Relaxed structures: amorphous SiO2/HfO2 with an oxide layer of 75% V and 25% Ga

Each slab has the added oxide between SiO2 below and HfO2 above. Learned potentials melted, quenched and relaxed it. DFT then relaxed only its middle, for up to 12 steps.

A slab (Ga2Hf24O114Si24V6), relaxed in r2SCAN:
170
Lattice="10.5 0 0 0 10.5 0 0 0 30" pbc="T T F"
O 3.78 10.468 5.33
O 1.109 0.936 5.409
O 9.047 0.356 5.619
O 6.567 9.819 5.589
O 8.426 7.992 5.747
Si 2.573 0.771 6.089
Si 8.095 9.594 6.121
Si 10.237 1.318 6.244
O 6.473 6.124 6.246
O 10.096 2.97 6.254
Si 5.128 10.182 6.254
O 3.135 2.263 6.428
O 8.878 5.301 6.493
Si 7.968 6.648 6.603
O 5.051 3.951 6.773
O 5.435 1.147 6.936
O 4.681 8.892 7.139
Si 4.541 2.48 7.224
Si 9.962 4.317 7.216
Si 5.628 5.337 7.396
O 0.673 5.413 7.496
O 2.347 10.496 7.525
O 8.275 9.634 7.734
O 10.433 0.871 7.798
O 2.32 7.533 7.914
O 4.578 6.407 8.004
O 7.896 7.128 8.172
Si 3.906 7.888 8.153
Si 0.96 6.769 8.389
O 10.276 7.886 8.377
Si 1.273 0.52 8.629
O 6.603 4.826 8.595
O 9.624 3.639 8.663
Si 8.754 8.41 8.685
O 4.354 2.448 8.831
O 1.843 1.874 9.34
O 4.113 8.456 9.636
O 1.151 9.901 9.78
Si 3.126 2.697 9.912
O 1.187 6.416 9.925
O 2.705 4.27 10.039
Si 6.837 5.045 10.156
O 8.507 8.868 10.183
Si 9.493 3.474 10.293
O 6.893 6.613 10.591
O 8.134 4.248 10.666
Si 1.53 5.121 10.783
O 5.553 4.437 10.924
O 0.249 4.191 10.952
O 9.515 2.055 11.119
Si 4.024 8.098 11.199
O 3.975 6.482 11.449
Si 1.277 9.551 11.367
O 3.373 2.258 11.477
O 0.085 8.5 11.716
Si 9.012 8.898 11.721
O 2.723 8.912 11.755
O 5.455 8.511 11.875
Si 6.613 7.359 12.016
Si 4.895 5.292 12.124
O 0.916 0.438 12.161
O 1.779 5.696 12.246
O 8.831 10.386 12.29
Si 9.916 1.081 12.378
O 8.016 7.928 12.542
Si 3.344 2.849 13.007
O 6.01 6.156 12.953
O 4.311 4.155 13.076
O 1.971 3.525 13.601
Si 1.763 5.159 13.755
O 9.846 1.586 13.943
O 3.752 1.685 14.041
O 0.267 5.434 14.361
O 10.008 8.121 14.37
O 2.859 6.018 14.548
O 8.076 6.217 14.889
O 5.918 8.143 14.943
O 3.523 9.387 14.889
V 9.742 6.702 15.013
V 4.179 0.44 15.259
O 5.74 0.351 15.423
Hf 3.947 7.454 15.427
V 10.379 1.225 15.631
V 6.72 6.949 15.797
O 0.822 10.317 15.803
O 0.99 2.418 16.022
O 5.447 5.917 15.967
O 1.863 7.631 16.48
O 1.153 4.859 16.828
O 9.919 6.975 16.781
O 3.516 0.996 16.875
O 9.273 1.131 16.921
Ga 2.584 2.654 16.866
O 3.635 4.062 17.108
O 4.257 7.917 17.247
Ga 1.38 9.285 17.192
O 7.394 7.526 17.306
V 1.116 6.306 17.443
O 0.031 9.229 18.531
Hf 8.888 7.77 18.601
O 2.314 2.344 18.723
O 2.533 6.193 18.712
O 2.523 9.582 18.654
O 0.056 6.348 18.94
O 8.035 9.657 18.866
Hf 8.938 0.97 19.037
O 4.906 2.517 19.004
O 7.747 2.742 18.969
Hf 3.846 4.359 19.015
O 8.184 5.481 18.961
O 5.109 5.997 19.029
O 10.123 2.8 19.079
Hf 3.993 7.834 19.143
O 5.094 9.631 19.1
Hf 3.77 0.777 19.176
V 8.808 4.077 19.682
O 7.654 7.661 20.281
Hf 1.171 2.554 20.373
O 2.294 4.313 20.446
Hf 1.133 9.491 20.381
Hf 6.599 9.513 20.401
Hf 6.28 2.486 20.474
Hf 6.491 6.006 20.473
Hf 1.277 6.189 20.498
O 10.283 0.71 20.642
O 2.333 0.752 20.637
O 7.559 0.851 20.587
O 2.443 7.88 20.607
O 5.04 0.842 20.923
O 5.126 4.28 20.891
O 10.228 4.405 20.876
O 5.226 7.749 20.898
O 10.39 7.868 20.928
O 7.661 4.175 20.991
O 0.984 2.548 22.547
O 0.987 6.044 22.545
O 0.986 9.546 22.547
O 6.237 2.549 22.553
O 6.236 6.05 22.554
O 6.239 9.545 22.552
O 8.957 2.55 22.741
O 3.711 2.551 22.749
O 3.709 6.052 22.748
O 8.959 6.052 22.74
O 8.961 9.549 22.741
O 3.709 9.553 22.749
Hf 4.825 0.801 23.04
Hf 10.074 0.801 23.029
Hf 4.825 4.303 23.038
Hf 10.073 4.3 23.027
Hf 4.823 7.803 23.039
Hf 10.075 7.8 23.028
Hf 2.238 2.55 24.133
Hf 7.491 2.548 24.135
Hf 2.237 6.048 24.134
Hf 7.492 6.05 24.135
Hf 2.236 9.549 24.135
Hf 7.493 9.547 24.135
O 0.945 0.8 24.502
O 6.199 0.799 24.51
O 0.944 4.301 24.501
O 6.197 4.303 24.51
O 0.944 7.8 24.502
O 6.197 7.805 24.509
O 3.385 0.801 24.564
O 8.64 0.799 24.556
O 3.385 4.301 24.561
O 8.638 4.3 24.553
O 3.383 7.801 24.562
O 8.64 7.798 24.558

A slab (Ga2Hf24O114Si24V6), relaxed in r2SCAN:
170
Lattice="10.5 0 0 0 10.5 0 0 0 30" pbc="T T F"
O 0.8 4.905 5.402
O 2.121 7.28 5.386
O 0.813 2.128 5.747
O 3.674 9.359 5.691
O 4.831 1.484 5.795
O 10.127 7.461 5.757
O 3.021 3.514 5.862
Si 0.868 6.426 5.969
O 6.137 9.443 6.026
Si 1.425 3.586 6.15
O 0.05 10.174 6.16
Si 4.831 10.38 6.269
Si 3.241 7.932 6.357
O 5.405 4.219 6.535
O 4.287 6.705 6.542
Si 4.372 2.923 6.551
Si 9.913 8.779 6.71
O 6.742 6.724 6.778
Si 0.687 0.964 6.897
O 8.355 8.876 6.94
Si 6.857 8.357 7.022
Si 5.452 5.758 7.149
O 2.126 0.716 7.639
O 1.055 6.288 7.588
O 1.073 3.748 7.725
O 2.691 8.242 7.875
O 4.603 10.493 7.862
O 10.264 1.556 8.121
O 4.023 2.496 8.094
O 0.096 8.623 8.172
Si 3.498 0.993 8.492
Si 1.317 7.613 8.478
O 6.269 8.581 8.508
O 5.309 5.519 8.755
Si 0.381 2.865 8.88
O 9.719 3.731 9.589
O 6.563 0.602 9.863
O 1.583 2.477 9.893
Si 6.402 9.449 9.917
O 3.3 0.461 9.998
O 1.255 7.07 9.963
O 5.72 3.195 10.056
Si 5.868 4.822 10.117
O 7.477 5.063 10.3
O 5.002 9.058 10.668
Si 6.529 1.966 10.775
Si 8.674 4.053 10.78
O 7.643 8.981 10.869
Si 3.6 9.753 11.022
O 7.976 2.617 11.154
Si 1.032 7.876 11.332
O 10.247 8.833 11.255
Si 1.815 2.96 11.428
O 5.045 5.438 11.404
O 2.397 8.749 11.37
O 1.512 4.549 11.462
O 3.341 2.734 11.907
O 9.451 4.779 12.011
Si 8.838 9.21 11.959
O 5.706 1.596 12.121
O 0.718 2.246 12.318
O 3.729 -0.001 12.452
O 8.983 0.198 12.537
Si 0.458 5.193 12.51
O 0.742 6.801 12.487
Si 4.56 2.407 12.924
Si 4.708 5.271 12.992
Ga 10.33 1.105 13.32
O 8.59 8.223 13.261
O 5.229 3.8 13.44
O 3.192 5.402 13.511
O 1.438 0.055 13.777
O 5.464 6.473 13.855
V 3.075 0.063 14.048
O 0.731 4.704 14.032
O 3.904 1.623 14.232
O 3.881 8.844 14.228
O 6.983 1.569 14.477
V 5.125 7.899 14.811
Si 8.201 8.431 14.809
O 6.586 8.806 14.813
O 9.711 1.85 14.865
V 2.165 5.364 15.016
O 2.048 6.899 15.331
O 8.914 9.786 15.458
V 8.052 1.211 15.563
O 8.458 7.161 15.767
O 1.72 2.486 15.885
O 2.841 10.425 15.973
O 3.277 4.655 16.21
O 4.741 7.614 16.43
Hf 10.359 3.145 16.544
O 0.246 5.084 16.497
O 8.378 2.686 16.727
O 7.121 0.603 16.912
V 2.269 1.225 16.857
Ga 10.023 9.656 16.993
O 0.318 0.825 17.095
O 0.258 8.051 17.195
Hf 9.6 6.53 17.288
O 3.834 2.005 17.357
Hf 4.085 4.101 17.959
O 5.208 5.853 18.097
V 4.65 7.617 18.279
Hf 7.225 2.001 18.372
O 6.148 3.66 18.448
O 4.903 9.339 18.444
O 0.34 3.015 18.482
O 8.81 4.809 18.484
O 2.114 0.662 18.693
O 9.357 9.961 18.706
O 2.446 4.836 18.894
O 8.39 7.256 18.92
O 3.104 7.501 18.853
Hf 4.079 0.807 19.202
Hf 7.07 5.647 19.185
Hf 0.128 1.01 19.33
O 6.083 0.793 19.472
O 8.721 2.05 19.667
O 5.823 7.433 19.749
O 3.873 2.677 19.774
O 0.492 7.436 20.219
Hf 9.528 3.806 20.258
Hf 2.164 6.433 20.336
Hf 9.487 8.706 20.345
Hf 5.913 9.34 20.428
Hf 2.235 3.481 20.505
O 0.591 2.363 20.818
O 7.759 4.877 20.834
O 0.711 4.957 20.834
O 0.304 10.167 20.823
O 7.724 9.731 20.909
O 4.114 10.217 20.866
O 3.65 5.153 20.969
O 2.318 3.628 22.519
O 5.815 3.63 22.521
O 9.316 3.624 22.523
O 2.317 8.876 22.535
O 5.815 8.877 22.535
O 9.316 8.874 22.534
O 2.317 0.902 22.723
O 5.82 0.902 22.725
O 9.318 0.897 22.728
O 2.317 6.154 22.72
O 5.822 6.154 22.725
O 9.319 6.152 22.721
Hf 0.568 5.04 23.005
Hf 4.068 5.042 23.005
Hf 7.57 5.04 23.009
Hf 0.569 10.288 23.019
Hf 4.067 10.29 23.019
Hf 7.566 10.288 23.021
Hf 2.319 2.379 24.105
Hf 5.818 2.378 24.106
Hf 9.319 2.374 24.107
Hf 2.318 7.621 24.114
Hf 5.82 7.623 24.116
Hf 9.319 7.62 24.114
O 0.568 1.23 24.537
O 4.068 1.231 24.535
O 7.568 1.229 24.541
O 0.571 3.669 24.476
O 4.064 3.67 24.476
O 7.564 3.667 24.478
O 0.567 6.474 24.536
O 4.068 6.475 24.535
O 7.573 6.474 24.539
O 0.568 8.915 24.491
O 4.066 8.916 24.491
O 7.563 8.914 24.492

A slab (Ga2Hf24O114Si24V6), relaxed in r2SCAN:
170
Lattice="10.5 0 0 0 10.5 0 0 0 30" pbc="T T F"
O 8.537 1.519 5.4
O 7.627 9.33 5.436
O 7.318 6.586 5.502
O 9.685 7.836 5.632
O 0.241 3.421 5.743
O 8.149 4.062 5.675
O 1.026 5.926 5.906
O 5.529 4.662 6.047
Si 7.677 0.293 6.131
Si 9.214 2.897 6.059
Si 8.112 7.9 6.066
Si 7.079 5.138 6.237
O 2.837 4.144 6.294
Si 1.261 4.443 6.544
Si 0.442 7.311 6.485
O 6.146 0.677 6.564
O 1.574 8.473 6.751
Si 4.309 4.074 6.973
O 4.557 2.524 7.285
O 8.451 0.153 7.549
O 9.367 2.627 7.657
O 7.882 7.853 7.687
O 7.405 5.312 7.828
Si 5.653 1.527 7.883
O 10.353 6.924 7.936
O 3.285 7.091 8.048
Si 2.449 8.462 8.134
O 0.984 4.418 8.164
Si 8.473 1.536 8.417
O 4.376 4.827 8.407
O 7.002 2.208 8.487
O 3.362 9.729 8.482
Si 7.291 6.694 8.676
O 5.745 7.101 8.825
Si 4.351 6.326 8.983
O 5.315 0.568 9.142
Si 0.021 7.711 9.401
O 1.508 8.309 9.431
O 1.286 2.165 9.529
Si 0.855 3.726 9.598
O 9.601 9.031 9.72
O 9.113 1.158 9.823
Si 4.092 10.28 9.807
O 7.889 6.573 10.147
O 9.894 3.739 10.329
O 2.021 4.439 10.485
O 3.907 6.355 10.521
O 3.221 0.833 10.604
Si 9.708 10.385 10.614
O 10.338 6.715 10.666
Si 1.768 1.387 10.87
O 4.362 9.167 10.948
O 0.727 0.197 11.108
O 4.491 3.259 11.126
O 7.313 3.276 11.134
Si 8.902 6.524 11.425
Si 8.853 3.624 11.571
Si 2.98 3.758 11.603
Si 5.909 3.673 11.854
O 8.854 10.358 11.948
O 5.83 5.307 11.959
Si 4.385 6.052 12.024
O 2.071 2.478 12.075
O 8.85 5.11 12.198
O 8.575 7.631 12.531
Si 4.6 8.994 12.556
O 3.332 4.953 12.674
O 6.124 9.466 12.742
O 9.292 2.588 12.755
O 4.425 7.403 12.866
Hf 7.924 9.31 13.27
O 5.919 3.029 13.354
O 3.77 9.749 13.729
O 0.496 0.87 13.883
Si 9.589 1.708 14.06
O 8.527 0.542 14.53
O 6.45 5.692 14.716
Ga 5.851 4.086 14.763
O 7.557 8.743 15.234
V 1.22 0.134 15.303
O 9.84 2.722 15.367
O 9.607 5.802 15.487
O 1.722 8.973 15.456
Ga 6.555 7.19 15.674
Hf 3.845 9.491 15.719
O 2.587 0.891 15.792
O 4.983 8.006 15.795
O 5.207 3.236 16.221
O 0.041 0.16 16.532
Hf 8.588 9.951 16.486
O 9.745 8.186 16.639
O 5.01 0.457 16.738
V 9.284 6.28 16.948
O 8.218 1.598 17.078
V 9.421 2.734 17.089
O 7.659 6.732 17.076
V 4.839 2.033 17.367
O 2.975 8.485 17.519
O 8.952 4.375 17.639
Hf 0.955 8.325 17.623
O 3.305 2.299 18.071
O 0.418 6.453 18.117
O 0.145 2.332 18.21
O 8.059 9.701 18.307
O 5.259 8.658 18.654
O 5.739 2.334 18.825
O 6.664 5.17 18.802
O 4.131 6.265 19.023
V 3.765 7.944 19.043
O 0.29 9.568 19.02
V 8.137 4.643 19.49
O 8.933 6.159 19.531
O 8.458 2.795 19.671
O 1.89 7.649 19.878
O 3.412 9.592 20.013
Hf 3.314 2.607 20.062
O 1.773 3.815 20.093
Hf 8.706 9.521 20.123
Hf 0.146 2.529 20.269
Hf 0.354 6.227 20.273
O 1.878 1.222 20.448
Hf 5.608 5.869 20.422
O 7.185 8.326 20.531
Hf 5.602 9.599 20.452
O 7.234 0.448 20.599
Hf 6.64 2.341 20.629
Hf 1.477 9.696 20.616
O 4.741 1.123 20.938
O 4.557 4.167 20.884
O 9.942 4.395 20.928
O 9.91 0.648 20.964
O 7.168 4.43 21.013
O 4.677 7.698 20.983
O 10.02 7.966 20.978
O 0.614 2.572 22.597
O 5.861 2.576 22.576
O 0.612 6.076 22.6
O 5.859 6.081 22.579
O 0.614 9.578 22.599
O 5.859 9.587 22.575
O 3.332 2.579 22.78
O 8.586 2.573 22.785
O 3.33 6.08 22.777
O 8.587 6.077 22.787
O 3.33 9.58 22.778
O 8.586 9.576 22.782
Hf 4.449 0.83 23.059
Hf 9.704 0.825 23.079
Hf 4.448 4.33 23.06
Hf 9.701 4.325 23.082
Hf 4.447 7.831 23.058
Hf 9.702 7.828 23.081
Hf 1.868 2.576 24.179
Hf 7.109 2.575 24.165
Hf 1.869 6.077 24.18
Hf 7.11 6.078 24.166
Hf 1.869 9.578 24.18
Hf 7.11 9.578 24.164
O 5.817 0.834 24.536
O 5.816 4.332 24.533
O 5.817 7.837 24.529
O 0.573 0.829 24.556
O 3.018 0.826 24.597
O 8.259 0.824 24.598
O 0.572 4.327 24.556
O 3.016 4.329 24.594
O 8.256 4.324 24.597
O 0.573 7.829 24.556
O 3.017 7.827 24.596
O 8.257 7.828 24.599

A slab (Ga2Hf24O114Si24V6), relaxed in r2SCAN:
170
Lattice="10.5 0 0 0 10.5 0 0 0 30" pbc="T T F"
O 0.289 7.352 5.443
O 8.168 8.371 5.442
O 7.539 0.433 5.602
O 2.95 8.216 5.648
O 5.524 9.154 5.573
O 8.546 5.795 5.651
O 7.878 3.098 5.977
Si 9.219 7.242 5.976
Si 7.068 9.426 6.043
O 3.415 0.221 6.304
O 10.325 4.081 6.348
Si 4.06 9.236 6.303
O 9.895 1.526 6.37
Si 1.636 7.568 6.37
Si 8.265 1.59 6.479
O 1.94 2.366 6.497
Si 8.732 4.411 6.47
Si 0.412 2.685 6.913
O 2.099 6.208 7.143
Si 2.875 1.327 7.348
O 9.375 7.399 7.594
O 1.203 8.597 7.56
O 7.112 9.356 7.676
O 4.313 8.902 7.854
O 4.19 2.051 7.994
O 8.316 4.594 8.014
O 7.849 1.303 8.058
O 6.331 6.766 8.108
O 9.588 9.929 8.307
Si 10.303 8.498 8.357
O 1.874 0.763 8.538
O 0.317 2.795 8.542
O 5.764 4.244 8.543
O 3.12 4.274 8.568
Si 2.657 5.803 8.617
Si 8.041 10.284 8.643
Si 6.938 5.321 8.668
Si 5.116 7.739 8.732
Si 4.426 3.384 8.896
O 3.954 6.67 9.073
Si 0.941 1.676 9.568
O 1.52 5.909 9.712
O 10.47 7.997 9.902
O 5.687 8.528 10.023
O 7.856 10.363 10.22
O 7.147 5.578 10.253
O 10.381 0.754 10.406
O 4.614 2.942 10.422
Si 0.4 6.589 10.608
O 1.752 2.451 10.736
O 9.677 5.545 10.671
Si 9.037 0.395 11.229
O 5.213 0.45 11.167
Si 8.253 5.64 11.406
Si 5.3 9.332 11.389
Si 4.892 1.951 11.659
O 3.874 8.802 11.851
O 8.574 1.748 11.97
O 0.931 6.741 12.124
O 8.204 7.036 12.227
O 9.136 9.629 12.245
Si 2.112 2.714 12.301
O 8.064 4.382 12.414
O 6.136 2.542 12.502
O 6.521 9.051 12.465
O 3.572 2.063 12.595
O 2.113 4.324 12.558
Si 7.688 2.828 12.773
Si 8.025 8.543 12.782
Si 1.782 5.802 13.166
O 1.083 1.913 13.287
Ga 3.053 8.524 13.417
O 3.031 6.706 13.591
O 1.527 9.563 13.668
V 0.978 0.502 14.406
O 8.029 2.729 14.353
O 8.311 8.486 14.402
O 0.837 5.469 14.475
O 4.172 9.649 14.477
O 9.758 0.296 15.032
O 6.859 0.178 15.136
Ga 8.105 4.188 15.309
V 8.386 9.872 15.505
V 5.393 9.729 15.6
O 1.86 0.781 15.69
O 6.895 5.358 15.763
O 5.968 8.158 15.822
V 0.285 5.661 16.121
O 2.75 7.447 16.099
O 10.209 7.126 16.302
O 9.512 4.466 16.393
Hf 6.018 6.525 17.023
O 8.384 9.534 17.105
O 4.816 10.277 17.089
O 1.586 5.362 17.329
O 4.435 5.356 17.293
V 3.034 6.782 17.503
O 4.551 7.712 18.055
O 2.12 7.89 18.657
O 6.855 5.929 18.78
O 2.97 3.111 18.889
O 9.952 0.366 19.024
O 9.986 3.197 18.957
O 6.491 3.356 18.971
O 6.796 8.547 19.014
Hf 4.949 9.697 19.045
O 2.937 0.045 19.108
O 6.673 0.418 19.053
O 9.95 5.675 19.067
O 9.74 8.5 19.096
Hf 4.615 4.292 19.225
Hf 8.309 4.347 19.348
Hf 1.21 4.391 19.279
O 2.995 5.605 19.346
Hf 1.087 9.625 19.335
V 8.275 9.524 19.503
Hf 2.985 1.675 20.426
Hf 6.458 1.817 20.468
Hf 10.021 1.778 20.462
Hf 9.953 7.015 20.535
Hf 6.452 7.05 20.5
Hf 2.886 7.146 20.574
O 4.652 8.186 20.564
O 1.268 2.883 20.713
O 4.687 2.853 20.705
O 8.248 2.855 20.764
O 8.302 0.231 20.898
O 1.202 0.391 20.95
O 4.795 0.375 20.86
O 4.976 5.573 20.874
O 8.201 8.23 20.882
O 1.163 8.262 20.872
O 8.197 5.628 20.959
O 1.153 5.661 20.965
O 2.992 1.497 22.613
O 6.489 1.494 22.612
O 9.992 1.492 22.612
O 2.985 6.745 22.608
O 6.492 6.743 22.61
O 9.994 6.742 22.61
O 2.99 4.219 22.803
O 6.492 4.217 22.803
O 9.991 4.214 22.799
O 2.992 9.471 22.804
O 6.491 9.467 22.802
O 9.991 9.466 22.801
Hf 1.242 0.087 23.095
Hf 4.742 0.088 23.096
Hf 8.242 0.085 23.094
Hf 1.24 5.337 23.092
Hf 4.741 5.335 23.091
Hf 8.243 5.334 23.092
Hf 6.491 2.749 24.195
Hf 9.991 2.75 24.194
Hf 2.991 2.751 24.196
Hf 2.99 7.999 24.192
Hf 6.491 8 24.191
Hf 9.991 7.999 24.192
O 1.241 1.459 24.567
O 4.742 1.46 24.568
O 8.241 1.458 24.563
O 1.239 3.901 24.621
O 4.74 3.901 24.621
O 8.243 3.9 24.622
O 1.241 6.708 24.565
O 4.737 6.71 24.559
O 8.243 6.708 24.562
O 4.742 9.15 24.621
O 8.24 9.149 24.621
O 1.24 9.15 24.622

A slab (Ga2Hf24O114Si24V6), relaxed in r2SCAN:
170
Lattice="10.5 0 0 0 10.5 0 0 0 30" pbc="T T F"
O 8.62 4.161 5.318
O 5.714 4.137 5.511
O 0.747 5.16 5.476
O 2.702 7.331 5.604
O 5.277 7.773 5.79
O 3.892 2.138 5.938
O 7.341 6.293 5.927
Si 7.195 4.681 5.989
Si 10.064 4.243 6.138
O 3.81 9.864 6.115
O 3.202 4.806 6.227
Si 2.022 5.938 6.193
Si 4.367 3.67 6.361
Si 3.845 8.242 6.358
O 0.061 2.708 6.487
Si 6.628 7.547 6.644
O 7.486 8.92 6.576
O 9.301 0.423 6.757
Si 3.911 0.792 6.896
Si 8.727 9.537 7.408
O 7.202 4.192 7.527
O 9.757 8.275 7.49
Si 9.943 1.676 7.611
O 9.688 4.899 7.589
O 1.394 6.51 7.576
O 2.667 0.768 7.907
O 5.21 1.019 7.892
O 4.679 3.568 7.95
O 3.847 7.892 7.962
O 6.277 7.185 8.211
Si 0.535 7.675 8.296
Si 8.517 4.153 8.446
O 1.433 8.998 8.54
O 8.979 2.593 8.563
O 0.371 0.977 8.743
Si 1.675 0.043 8.944
Si 5.148 2.332 8.879
O 8.257 10.079 8.858
Si 4.896 7.31 9.069
O 6.548 2.596 9.659
O 4.267 5.96 9.736
O 10.456 7.055 9.665
O 8.283 5.002 9.753
O 4.05 2.25 10.062
O 5.033 8.381 10.276
O 2.306 0.111 10.401
Si 8.39 9.974 10.513
O 1.803 5.668 10.903
O 9.936 10.013 11.042
Si 3.407 5.697 11.109
Si 0.442 6.517 11.104
O 7.641 0.767 11.166
Si 7.035 2.27 11.188
O 7.878 8.58 11.229
Si 8.363 4.973 11.353
Si 4.186 2.71 11.614
O 8.062 3.417 11.738
O 3.863 4.29 11.763
O 9.832 5.527 11.773
O 7.242 6.04 11.843
Si 4.562 8.316 11.84
Si 2.705 0.256 11.949
O 0.664 7.853 12.001
O 5.697 2.367 12.107
O 3.659 6.989 12.057
Si 0.184 9.371 12.342
O 3.88 9.699 12.26
O 3.137 1.752 12.392
Si 7.279 7.578 12.378
O 5.84 8.141 12.781
O 1.41 10.309 12.768
O 9.804 9.397 13.715
O 8.004 7.48 13.824
O 0.968 3.42 14.539
O 0.041 6.853 14.559
V 9.376 8.027 14.732
O 8.926 4.7 15.219
Ga 0.231 5.018 15.168
O 2.103 0.761 15.383
V 1.898 2.578 15.71
O 3.419 3.29 15.879
O 6.423 3.721 16.334
O 1.53 5.4 16.324
O 9.114 8.406 16.355
O 4.233 9.574 16.354
V 2.549 9.991 16.474
V 8.032 4.167 16.603
O 1.458 8.651 16.562
O 1.145 2.535 17.173
O 8.854 2.852 17.281
Ga 1.617 6.863 17.287
O 4.833 1.608 17.415
Hf 4.65 3.737 17.494
V 5.039 0.012 17.745
O 10.2 0.279 17.704
O 8.105 5.38 17.821
O 5.349 5.521 17.932
O 6.688 10.308 17.903
O 2.638 0.177 17.99
O 3.17 7.183 18.215
Hf 10.027 8.944 18.219
O 0.031 6.859 18.293
Hf 10.114 1.983 18.621
O 3.109 4.424 18.78
O 5.448 3.329 19.381
V 3.484 5.975 19.428
O 0.457 3.872 19.49
Hf 6.504 5.176 19.536
O 8.526 9.079 19.548
O 4.751 10.299 19.49
Hf 9.684 5.453 19.553
O 1.102 9.046 19.584
O 8.265 3.976 19.804
O 8.595 1.31 19.959
Hf 6.952 10.488 20.042
Hf 2.596 0.013 20.098
O 0.96 1.345 20.124
O 7.833 6.514 20.18
O 4.889 6.044 20.424
O 2.216 6.37 20.52
O 3.247 1.645 21.014
O 10.128 6.628 21.125
Hf 1.396 3.034 21.177
O 6.386 1.496 21.267
Hf 8.119 2.761 21.341
Hf 4.794 2.876 21.286
Hf 1.223 7.946 21.327
Hf 8.465 8.002 21.349
O 6.867 9.262 21.598
O 6.527 4.067 21.728
O 2.754 9.313 21.654
O 10.02 3.612 21.821
O 3.088 4.023 21.753
O 10.078 9.131 21.839
O 1.298 2.76 23.417
O 4.797 2.765 23.415
O 8.305 2.76 23.417
O 1.302 8.009 23.425
O 4.801 8.013 23.423
O 8.31 8.008 23.426
O 1.297 0.037 23.62
O 4.799 0.039 23.615
O 8.302 0.035 23.619
O 1.3 5.287 23.618
O 4.801 5.291 23.61
O 8.302 5.288 23.615
Hf 3.051 4.177 23.899
Hf 6.55 4.178 23.898
Hf 10.051 4.175 23.903
Hf 3.048 9.425 23.907
Hf 6.549 9.426 23.907
Hf 10.051 9.423 23.911
Hf 1.298 1.514 25.005
Hf 4.798 1.515 24.999
Hf 8.3 1.512 25.003
Hf 1.301 6.76 25.009
Hf 4.803 6.761 25.005
Hf 8.304 6.759 25.008
O 3.049 0.369 25.43
O 6.547 0.368 25.427
O 10.048 0.366 25.433
O 3.048 2.81 25.374
O 6.547 2.808 25.369
O 10.049 2.808 25.379
O 3.055 5.614 25.427
O 6.551 5.615 25.426
O 10.05 5.613 25.431
O 3.05 8.057 25.381
O 6.552 8.057 25.379
O 10.054 8.055 25.388
